Relaxed structures from a DFT study of interstitial H at the coherent twin boundary on (111) in CdTe (F-43m)

They can include metastable forms and reference structures, such as a clean host or a free molecule. Learned potentials proposed many of the starting structures, and made any amorphous part.

A guest at one site (Cd120HTe120, charge +1), relaxed in r2SCAN:
241
Lattice="13.9106 -8.0313 0 0 16.0625 0 0 0 37.8799" pbc="T T T"
Te 13.908 -8.026 2.831
Te 6.951 -4.01 2.828
Te 11.588 -4.01 2.828
Te 4.633 0.005 2.832
Te 9.271 0.006 2.828
Te 13.907 0.002 2.827
Te 2.314 4.021 2.828
Te 6.952 4.022 2.828
Te 11.59 4.022 2.826
Te 4.633 8.036 2.828
Te 9.267 8.038 2.827
Te 2.315 12.054 2.831
Cd 9.27 -5.348 3.762
Cd 13.906 -5.348 3.76
Cd 2.315 -1.333 3.767
Cd 6.953 -1.333 3.759
Cd 11.588 -1.334 3.763
Cd 4.634 2.684 3.759
Cd 9.272 2.684 3.757
Cd 13.907 2.679 3.756
Cd 2.315 6.698 3.762
Cd 6.951 6.699 3.763
Cd 11.585 6.7 3.756
Cd 4.633 10.713 3.76
Te 9.268 -5.348 6.61
Te 13.903 -5.347 6.609
Te 2.312 -1.335 6.62
Te 6.955 -1.334 6.608
Te 11.588 -1.335 6.611
Te 4.634 2.686 6.608
Te 9.274 2.685 6.605
Te 13.906 2.672 6.604
Te 2.314 6.697 6.61
Te 6.949 6.699 6.611
Te 11.579 6.702 6.603
Te 4.633 10.71 6.608
Cd 11.586 -6.686 7.545
Cd 4.638 -2.676 7.534
Cd 9.272 -2.673 7.549
Cd 13.907 -2.671 7.548
Cd 6.955 1.346 7.529
Cd 11.586 1.341 7.547
Cd 2.313 1.351 7.534
Cd 4.632 5.362 7.549
Cd 9.266 5.359 7.546
Cd 13.891 5.351 7.518
Cd 2.315 9.373 7.545
Cd 6.952 9.375 7.548
Te 11.58 -6.683 10.403
Te 4.654 -2.686 10.399
Te 9.27 -2.675 10.406
Te 13.906 -2.672 10.403
Te 11.585 1.339 10.402
Te 2.312 1.369 10.399
Te 6.974 1.357 10.389
Te 13.865 5.336 10.38
Te 4.63 5.361 10.406
Te 9.263 5.36 10.402
Te 2.314 9.366 10.403
Te 6.951 9.375 10.403
Cd 2.304 14.723 11.136
Cd 13.886 -5.343 11.342
Cd 6.961 -1.308 11.305
Cd 11.588 -1.335 11.342
Cd 4.66 2.678 11.305
Cd 13.907 2.659 11.339
Cd 6.949 6.699 11.342
Cd 11.568 6.711 11.339
Cd 4.628 10.693 11.342
Cd 9.288 2.693 11.358
Cd 2.31 6.691 11.352
Cd 9.261 10.713 11.352
Te 1.969 14.53 14.052
Te 9.274 -5.344 14.196
Te 7.015 -1.371 14.172
Te 11.609 -1.347 14.186
Te -0.001 2.702 14.191
Te 9.259 2.676 14.2
Te 13.87 2.652 14.188
Te 4.633 2.757 14.172
Te 2.321 6.699 14.196
Te 6.949 6.724 14.186
Te 11.544 6.681 14.188
Te 4.652 10.707 14.191
H 3.334 -0.744 14.611
Cd 11.582 -4.007 15.165
Cd 9.33 0.001 15.156
Cd 2.29 4.047 15.195
Cd 11.569 4.01 15.17
Cd 6.978 4.076 15.156
Cd 0.001 8.012 15.165
Cd 4.632 8.03 15.165
Cd 9.251 8.053 15.165
Cd 13.736 8.124 15.219
Cd 2.305 11.861 15.22
Cd 6.962 12.018 15.195
Cd 5.236 0.353 15.403
Te 6.981 -4.018 18.012
Te 11.599 -4.01 17.996
Te 0 0.007 18.019
Te 9.27 0.01 17.991
Te 6.955 4.019 17.991
Te 11.585 4.019 17.997
Te 2.322 4.051 18.012
Te -0.001 8.045 17.996
Te 4.639 8.046 17.996
Te 9.278 8.036 17.996
Te 2.318 12.055 18.019
Te 4.637 0.008 18.078
Cd 11.581 -6.679 18.97
Cd 9.296 -2.66 18.964
Cd 13.9 -2.655 18.966
Cd 11.59 1.343 18.957
Cd 2.291 1.395 18.967
Cd 6.986 1.364 19.009
Cd 4.656 5.376 18.964
Cd 9.27 5.362 18.957
Cd 13.892 5.351 18.963
Cd 2.319 9.365 18.97
Cd 6.963 9.361 18.966
Cd 4.666 13.345 18.967
Te 11.594 -6.684 21.794
Te 4.639 -2.668 21.79
Te 9.279 -2.668 21.79
Te 2.321 1.347 21.79
Te 11.594 1.345 21.785
Te 6.965 1.352 21.821
Te 0.001 5.364 21.792
Te 4.64 5.366 21.79
Te 9.274 5.364 21.785
Te 2.321 9.378 21.794
Te 6.958 9.377 21.791
Te -0.001 13.392 21.788
Cd 9.275 -5.345 22.745
Cd 2.316 -1.333 22.742
Cd 6.962 -1.337 22.747
Cd 11.595 -1.328 22.748
Cd 0.001 2.688 22.745
Cd 4.635 2.693 22.747
Cd 2.32 6.701 22.745
Cd 6.959 6.701 22.748
Cd 11.59 6.701 22.743
Cd -0.001 10.714 22.743
Cd 4.641 10.715 22.745
Cd 9.29 2.694 22.755
Te 9.275 -5.346 25.573
Te 2.319 -1.33 25.569
Te 6.956 -1.332 25.575
Te 11.593 -1.33 25.576
Te 0.002 2.686 25.573
Te 4.636 2.686 25.575
Te 9.277 2.687 25.581
Te 2.32 6.701 25.574
Te 6.957 6.701 25.576
Te 11.593 6.7 25.572
Te 0 10.717 25.572
Te 4.638 10.717 25.573
Cd 6.957 -4.009 26.53
Cd 11.593 -4.008 26.527
Cd 0 0.008 26.526
Cd 4.637 0.008 26.526
Cd 9.275 0.008 26.529
Cd 2.318 4.025 26.53
Cd 6.956 4.024 26.529
Cd 11.596 4.025 26.532
Cd 0.002 8.04 26.528
Cd 4.637 8.04 26.527
Cd 9.276 8.04 26.528
Cd 2.319 12.055 26.525
Te 6.955 -4.008 29.367
Te 11.592 -4.008 29.365
Te 0 0.007 29.363
Te 4.636 0.007 29.364
Te 9.273 0.007 29.366
Te 2.318 4.024 29.367
Te 6.955 4.023 29.366
Te 11.593 4.024 29.368
Te 0 8.039 29.365
Te 4.637 8.039 29.365
Te 9.274 8.039 29.365
Te 2.318 12.055 29.363
Cd 9.274 -5.347 30.312
Cd 2.318 -1.331 30.31
Cd 6.954 -1.331 30.311
Cd 11.592 -1.331 30.311
Cd 0 2.684 30.311
Cd 4.637 2.684 30.311
Cd 9.273 2.685 30.311
Cd 2.318 6.701 30.312
Cd 6.955 6.701 30.311
Cd 11.593 6.701 30.312
Cd 0.001 10.716 30.312
Cd 4.636 10.716 30.311
Te 9.273 -5.348 33.147
Te 2.317 -1.332 33.146
Te 6.954 -1.331 33.147
Te 11.591 -1.332 33.146
Te -0.001 2.683 33.146
Te 4.635 2.684 33.147
Te 9.272 2.684 33.147
Te 2.317 6.7 33.147
Te 6.954 6.7 33.146
Te 11.591 6.7 33.147
Te -0.001 10.715 33.147
Te 4.635 10.716 33.146
Cd 11.591 -6.686 34.089
Cd 4.635 -2.67 34.088
Cd 9.272 -2.67 34.087
Cd 13.909 -2.671 34.086
Cd 2.317 1.345 34.088
Cd 6.954 1.345 34.089
Cd 11.591 1.345 34.086
Cd 4.635 5.361 34.087
Cd 9.272 5.361 34.086
Cd 2.317 9.377 34.089
Cd 6.953 9.377 34.086
Cd -0.001 13.393 34.087
Te 11.59 -6.687 36.929
Te 4.634 -2.671 36.928
Te 9.271 -2.671 36.927
Te 13.908 -2.672 36.926
Te 2.316 1.345 36.928
Te 6.952 1.344 36.929
Te 11.59 1.345 36.927
Te 4.634 5.36 36.927
Te 9.271 5.361 36.927
Te 13.909 5.361 36.927
Te 2.316 9.377 36.929
Te 6.952 9.376 36.926
Cd 13.909 -8.025 37.866
Cd 6.953 -4.009 37.864
Cd 11.589 -4.009 37.864
Cd 4.634 0.006 37.866
Cd 9.272 0.006 37.864
Cd 13.908 0.005 37.862
Cd 2.316 4.022 37.864
Cd 6.953 4.022 37.864
Cd 11.59 4.022 37.862
Cd 4.634 8.037 37.864
Cd 9.27 8.038 37.862
Cd 2.316 12.054 37.866

A guest at one site (Cd120HTe120, charge +1), relaxed in r2SCAN:
241
Lattice="13.9106 -8.0313 0 0 16.0625 0 0 0 37.8799" pbc="T T T"
Te 11.593 -4.017 2.814
Te 4.638 -0.048 2.792
Te 9.285 -0.006 2.818
Te 13.909 -0.003 2.817
Te 2.297 4.024 2.811
Te 6.979 4.024 2.811
Te 11.593 4.015 2.814
Te 9.278 8.028 2.817
Te 13.902 8.025 2.818
Te 4.638 8.056 2.802
Te 2.317 12.039 2.812
Te 6.959 12.039 2.812
Cd 4.638 2.664 3.551
Cd 6.978 -1.352 3.748
Cd 2.336 6.712 3.716
Cd 6.94 6.712 3.715
Cd 2.299 14.711 3.748
Cd 9.277 -5.357 3.751
Cd 13.896 -5.369 3.754
Cd 11.599 -1.348 3.768
Cd 9.291 2.662 3.754
Cd 11.587 6.683 3.768
Cd -0.001 10.706 3.751
Cd 4.638 10.728 3.771
Te 4.638 2.274 6.467
Te 9.3 -5.345 6.596
Te 13.895 -5.338 6.604
Te 6.964 -1.391 6.598
Te 11.599 -1.335 6.612
Te 9.292 2.693 6.604
Te 13.886 2.687 6.596
Te 2.254 6.727 6.583
Te 7.023 6.727 6.583
Te 11.587 6.696 6.612
Te 4.638 10.693 6.614
Te 2.312 14.672 6.598
H 4.638 3.853 7.023
Cd 9.299 -2.687 7.58
Cd 13.88 -2.684 7.627
Cd 2.154 1.23 7.628
Cd 7.123 1.229 7.627
Cd 11.597 1.333 7.581
Cd 9.307 5.347 7.627
Cd 13.888 5.344 7.579
Cd 2.283 9.418 7.568
Cd 6.994 9.417 7.568
Cd 11.59 9.364 7.581
Cd 4.638 13.361 7.59
Cd 4.638 6.054 7.816
Te 11.59 -6.69 10.417
Te 4.638 -2.67 10.421
Te 9.279 -2.675 10.415
Te 2.299 1.336 10.433
Te 6.977 1.336 10.432
Te 11.596 1.341 10.417
Te 0.003 5.361 10.447
Te 9.273 5.361 10.447
Te 13.908 5.356 10.415
Te 2.32 9.38 10.408
Te 6.956 9.38 10.408
Te 4.638 5.376 10.499
Cd 9.276 -5.349 11.379
Cd 13.889 -5.348 11.399
Cd 6.962 -1.353 11.387
Cd 11.584 -1.33 11.387
Cd 4.638 2.632 11.361
Cd 9.298 2.684 11.399
Cd 2.292 6.73 11.421
Cd 6.984 6.73 11.421
Cd 11.602 6.701 11.387
Cd 0 10.714 11.379
Cd 4.638 10.715 11.376
Cd 2.314 14.709 11.387
Te 9.274 -5.345 14.206
Te 13.909 -5.35 14.22
Te 2.32 -1.331 14.211
Te 6.956 -1.331 14.211
Te 11.592 -1.331 14.213
Te 4.638 2.692 14.187
Te 9.278 2.681 14.22
Te 2.315 6.709 14.237
Te 6.961 6.709 14.237
Te 11.594 6.7 14.213
Te 0.002 10.717 14.206
Te 4.638 10.718 14.204
Cd 6.956 -4.009 15.164
Cd 11.589 -4.007 15.168
Cd 0.001 0.002 15.17
Cd 4.638 0.013 15.156
Cd 9.275 0.002 15.17
Cd 13.9 0.016 15.176
Cd 2.317 4.022 15.162
Cd 6.959 4.022 15.162
Cd 11.598 4.024 15.168
Cd 9.286 8.048 15.176
Cd 4.638 8.051 15.177
Cd 2.32 12.053 15.164
Te 6.956 -4.009 17.993
Te 11.593 -4.01 17.996
Te 0.002 0.005 17.998
Te 4.638 0.01 17.985
Te 9.274 0.005 17.998
Te 2.322 4.021 17.991
Te 6.954 4.021 17.991
Te 11.594 4.022 17.996
Te -0.001 8.04 18.003
Te 4.638 8.041 18.003
Te 9.277 8.04 18.003
Te 2.319 12.054 17.993
Cd 11.596 -6.685 18.95
Cd 4.638 -2.668 18.939
Cd 9.274 -2.672 18.947
Cd 2.321 1.344 18.944
Cd 6.955 1.344 18.944
Cd 11.59 1.346 18.95
Cd 0.003 5.359 18.942
Cd 4.638 5.361 18.945
Cd 9.273 5.359 18.942
Cd 2.318 9.379 18.949
Cd 6.958 9.38 18.949
Cd 0.001 13.391 18.947
Te 11.594 -6.688 21.781
Te 4.638 -2.671 21.772
Te 9.275 -2.673 21.778
Te 2.32 1.343 21.776
Te 6.955 1.343 21.776
Te 11.592 1.344 21.781
Te 0.002 5.358 21.775
Te 4.638 5.359 21.777
Te 9.274 5.358 21.775
Te 2.319 9.376 21.78
Te 6.957 9.376 21.78
Te 0.001 13.39 21.778
Cd 9.276 -5.349 22.725
Cd 2.32 -1.334 22.722
Cd 6.955 -1.334 22.722
Cd 11.594 -1.335 22.722
Cd 0.003 2.682 22.723
Cd 4.638 2.682 22.723
Cd 9.273 2.682 22.723
Cd 2.319 6.697 22.722
Cd 6.956 6.698 22.722
Cd 11.592 6.696 22.722
Cd 0 10.713 22.725
Cd 4.638 10.716 22.722
Te 9.275 -5.351 25.56
Te 2.32 -1.336 25.558
Te 6.956 -1.336 25.557
Te 11.594 -1.336 25.558
Te 0.002 2.68 25.559
Te 4.638 2.68 25.558
Te 9.274 2.68 25.559
Te 2.319 6.695 25.558
Te 6.957 6.695 25.558
Te 11.593 6.695 25.558
Te 0.001 10.711 25.56
Te 4.638 10.712 25.558
Cd 6.956 -4.013 26.504
Cd 11.594 -4.013 26.504
Cd 0.001 0.002 26.502
Cd 4.638 0.003 26.504
Cd 9.275 0.002 26.502
Cd 2.32 4.018 26.505
Cd 6.956 4.018 26.505
Cd 11.592 4.018 26.505
Cd 0.001 8.033 26.504
Cd 4.638 8.034 26.501
Cd 9.275 8.033 26.504
Cd 2.319 12.05 26.504
Te 6.957 -4.014 29.349
Te 11.594 -4.015 29.35
Te 0.001 0.001 29.348
Te 4.638 0.001 29.35
Te 9.275 0.001 29.348
Te 11.593 4.017 29.35
Te 0.001 8.032 29.35
Te 4.638 8.031 29.346
Te 9.275 8.032 29.35
Te 2.319 12.048 29.349
Te 2.32 4.016 29.35
Te 6.956 4.016 29.35
Cd 9.275 -5.353 30.286
Cd 2.319 -1.337 30.286
Cd 6.957 -1.337 30.286
Cd 11.593 -1.337 30.286
Cd 0.001 2.677 30.287
Cd 4.638 2.677 30.289
Cd 9.275 2.677 30.287
Cd 2.32 6.693 30.286
Cd 6.956 6.693 30.286
Cd 11.594 6.694 30.286
Cd 0.001 10.71 30.286
Cd 4.638 10.708 30.283
Te 9.276 -5.354 33.129
Te 2.319 -1.339 33.13
Te 6.957 -1.339 33.13
Te 11.592 -1.338 33.13
Te 0.001 2.676 33.13
Te 4.638 2.675 33.133
Te 9.275 2.676 33.13
Te 2.32 6.691 33.13
Te 6.956 6.691 33.13
Te 11.595 6.693 33.13
Te 0 10.708 33.129
Te 4.638 10.703 33.126
Cd 11.593 -6.694 34.064
Cd 9.275 -2.678 34.065
Cd 2.318 1.337 34.065
Cd 6.958 1.337 34.065
Cd 11.594 1.338 34.064
Cd 0 5.354 34.059
Cd 4.638 5.352 34.064
Cd 9.276 5.354 34.059
Cd 2.318 9.369 34.06
Cd 6.958 9.369 34.06
Cd 0.001 13.385 34.065
Cd 4.638 13.38 34.052
Te 11.593 -6.694 36.913
Te 9.275 -2.679 36.913
Te 13.907 -2.677 36.907
Te 2.318 1.335 36.915
Te 6.958 1.335 36.915
Te 11.593 1.337 36.913
Te 4.638 5.352 36.914
Te 9.28 5.355 36.907
Te 2.315 9.367 36.908
Te 6.961 9.367 36.908
Te 0.002 13.384 36.913
Te 4.638 13.369 36.899
Cd 11.593 -4.018 37.844
Cd 4.638 -0.019 37.815
Cd 9.278 -0.003 37.845
Cd 2.313 4.017 37.831
Cd 6.964 4.017 37.831
Cd 11.594 4.014 37.844
Cd -0.001 8.029 37.846
Cd 4.638 8.035 37.826
Cd 9.277 8.029 37.846
Cd 13.909 8.028 37.845
Cd 2.318 12.042 37.843
Cd 6.958 12.042 37.843

A guest at one site (Cd120HTe120, charge +1), relaxed in r2SCAN:
241
Lattice="13.9106 -8.0313 0 0 16.0625 0 0 0 37.8799" pbc="T T T"
Te 6.954 -4.015 2.815
Te 11.568 -3.999 2.797
Te 0.005 0.004 2.824
Te 4.634 0.004 2.824
Te 9.275 0.005 2.815
Te 13.909 0 2.815
Te 2.32 4.013 2.824
Te 6.982 4.032 2.797
Te 11.596 4.016 2.815
Te 4.641 8.032 2.815
Te 9.275 8.036 2.815
Te 2.32 12.02 2.797
Cd 13.876 -5.332 3.708
Cd 6.96 -1.339 3.739
Cd 4.674 2.7 3.708
Cd 2.32 6.699 3.739
Cd 11.59 6.693 3.739
Cd 2.32 14.685 3.708
Cd 11.592 -1.33 3.755
Cd 9.282 2.677 3.755
Cd 13.907 2.674 3.755
Cd 6.958 6.701 3.755
Cd 4.643 10.706 3.755
Cd 9.269 10.709 3.755
Te 9.272 -5.351 6.603
Te 13.844 -5.313 6.582
Te 6.975 -1.347 6.591
Te 11.59 -1.335 6.603
Te 4.706 2.718 6.582
Te 9.278 2.681 6.603
Te 2.32 6.716 6.591
Te 6.96 6.696 6.603
Te 11.576 6.684 6.592
Te 0.001 10.706 6.603
Te 4.639 10.707 6.603
Te 2.32 14.647 6.581
Cd 2.319 1.34 6.823
Cd 4.689 -2.691 7.56
Cd 9.288 -2.682 7.57
Cd 6.996 1.305 7.559
Cd 11.593 1.34 7.559
Cd 9.263 5.349 7.57
Cd 13.862 5.34 7.559
Cd 0.013 5.408 7.559
Cd 4.627 5.407 7.559
Cd 11.555 9.337 7.559
Cd 2.32 9.386 7.57
Cd 6.957 9.371 7.559
H 2.322 1.341 9.162
Te 4.662 -2.687 10.403
Te 9.277 -2.676 10.411
Te 6.979 1.325 10.403
Te 11.594 1.34 10.403
Te 13.888 5.344 10.403
Te 0.003 5.382 10.403
Te 4.636 5.382 10.403
Te 9.273 5.355 10.411
Te 2.32 9.373 10.411
Te 6.957 9.372 10.403
Te 11.572 9.356 10.403
Te 2.32 1.341 10.836
Cd 13.743 -5.255 11.442
Cd 6.969 -1.345 11.393
Cd 11.582 -1.325 11.373
Cd 9.291 2.683 11.373
Cd 13.908 2.663 11.373
Cd 4.808 2.777 11.443
Cd 2.319 6.709 11.393
Cd 6.969 6.706 11.373
Cd 11.581 6.687 11.393
Cd 4.642 10.694 11.373
Cd 9.259 10.715 11.373
Cd 2.32 14.532 11.442
Te 9.276 -5.354 14.203
Te 6.965 -1.342 14.215
Te 11.595 -1.337 14.203
Te 9.274 2.678 14.203
Te 2.32 6.704 14.215
Te 6.955 6.694 14.203
Te 11.586 6.69 14.214
Te 0.001 10.711 14.203
Te 4.639 10.711 14.203
Te 13.901 -5.346 14.25
Te 4.65 2.685 14.251
Te 2.32 14.713 14.25
Cd 11.57 -4 15.189
Cd 4.656 -0.009 15.178
Cd 9.283 0.005 15.166
Cd 13.905 0.007 15.166
Cd 2.32 4.038 15.178
Cd 6.98 4.031 15.189
Cd 11.592 4.009 15.166
Cd 4.645 8.038 15.166
Cd 9.267 8.036 15.166
Cd 13.894 8.022 15.178
Cd 2.32 12.021 15.188
Cd 6.958 12.04 15.166
Te 6.956 -4.015 17.995
Te 11.588 -4.011 18.01
Te 0 0.001 18.003
Te 4.639 0.001 18.003
Te 9.276 0.002 17.994
Te 2.319 4.018 18.003
Te 6.962 4.02 18.011
Te 11.593 4.016 17.994
Te 0 8.034 17.995
Te 4.639 8.033 17.995
Te 9.274 8.034 17.994
Te 2.32 12.043 18.01
Cd 11.589 -6.692 18.951
Cd 4.641 -2.679 18.952
Cd 9.268 -2.671 18.954
Cd 2.32 1.34 18.952
Cd 6.96 1.339 18.951
Cd 11.593 1.34 18.95
Cd 0 5.36 18.951
Cd 4.639 5.36 18.951
Cd 9.282 5.36 18.955
Cd 13.909 5.353 18.951
Cd 2.319 9.363 18.954
Cd 6.956 9.371 18.95
Te 11.592 -6.691 21.781
Te 4.638 -2.676 21.782
Te 9.272 -2.674 21.784
Te 2.319 1.34 21.781
Te 6.957 1.34 21.782
Te 11.593 1.34 21.78
Te 0.001 5.357 21.782
Te 4.638 5.357 21.782
Te 9.277 5.357 21.784
Te 2.319 9.369 21.784
Te 6.956 9.372 21.78
Te 0 13.387 21.781
Cd 9.274 -5.352 22.728
Cd 2.319 -1.338 22.727
Cd 6.955 -1.336 22.732
Cd 11.592 -1.337 22.728
Cd 0 2.679 22.727
Cd 4.638 2.679 22.727
Cd 9.275 2.679 22.728
Cd 2.319 6.693 22.731
Cd 6.957 6.695 22.728
Cd 11.595 6.695 22.732
Cd 0.001 10.709 22.728
Cd 4.638 10.709 22.728
Te 9.275 -5.352 25.562
Te 2.319 -1.337 25.561
Te 6.956 -1.336 25.564
Te 11.593 -1.337 25.562
Te 0.001 2.679 25.561
Te 4.638 2.679 25.561
Te 9.275 2.679 25.562
Te 2.319 6.694 25.564
Te 6.956 6.695 25.562
Te 11.593 6.695 25.564
Te 0.001 10.71 25.562
Te 4.638 10.71 25.562
Cd 6.956 -4.014 26.51
Cd 11.593 -4.014 26.509
Cd 0.002 0.002 26.51
Cd 4.637 0.003 26.509
Cd 9.275 0.002 26.51
Cd 2.319 4.016 26.509
Cd 6.956 4.017 26.509
Cd 11.593 4.017 26.51
Cd 0 8.033 26.51
Cd 4.638 8.033 26.51
Cd 9.274 8.033 26.509
Cd 2.319 12.049 26.509
Te 6.957 -4.014 29.352
Te 11.594 -4.014 29.352
Te 0.002 0.003 29.352
Te 4.637 0.003 29.352
Te 9.275 0.002 29.352
Te 2.319 4.017 29.352
Te 6.956 4.017 29.352
Te 11.593 4.017 29.352
Te 0.001 8.034 29.352
Te 4.638 8.034 29.352
Te 9.274 8.033 29.352
Te 2.32 12.05 29.352
Cd 9.275 -5.352 30.292
Cd 2.32 -1.336 30.293
Cd 6.956 -1.336 30.288
Cd 11.594 -1.337 30.292
Cd 0.001 2.679 30.293
Cd 4.638 2.679 30.293
Cd 9.274 2.679 30.292
Cd 2.319 6.694 30.288
Cd 6.956 6.695 30.292
Cd 11.594 6.695 30.288
Cd 0.001 10.711 30.292
Cd 4.638 10.711 30.292
Te 9.276 -5.353 33.133
Te 2.319 -1.336 33.134
Te 6.955 -1.336 33.13
Te 11.594 -1.337 33.133
Te 0.001 2.679 33.134
Te 4.637 2.679 33.134
Te 9.274 2.679 33.133
Te 2.319 6.693 33.129
Te 6.955 6.694 33.133
Te 11.594 6.696 33.13
Te 0.001 10.712 33.133
Te 4.638 10.712 33.133
Cd 11.594 -6.692 34.068
Cd 4.639 -2.674 34.068
Cd 9.273 -2.674 34.063
Cd 2.32 1.341 34.069
Cd 6.956 1.34 34.068
Cd 11.593 1.341 34.066
Cd 0.002 5.356 34.068
Cd 4.637 5.356 34.068
Cd 9.277 5.357 34.063
Cd 2.32 9.37 34.063
Cd 6.956 9.372 34.066
Cd 0 13.389 34.068
Te 11.594 -6.692 36.914
Te 4.639 -2.673 36.914
Te 9.268 -2.671 36.908
Te 2.32 1.341 36.917
Te 6.955 1.339 36.914
Te 11.593 1.341 36.912
Te 0.003 5.356 36.914
Te 4.636 5.356 36.914
Te 9.281 5.36 36.908
Te 2.32 9.364 36.908
Te 6.956 9.372 36.912
Te 0 13.389 36.914
Cd 6.956 -4.015 37.846
Cd 11.588 -4.01 37.827
Cd 0.002 0.003 37.85
Cd 4.637 0.003 37.85
Cd 9.276 0.004 37.846
Cd 2.32 4.017 37.85
Cd 6.962 4.021 37.827
Cd 11.594 4.016 37.846
Cd -0.001 8.034 37.846
Cd 4.64 8.034 37.846
Cd 9.274 8.035 37.846
Cd 2.32 12.042 37.827
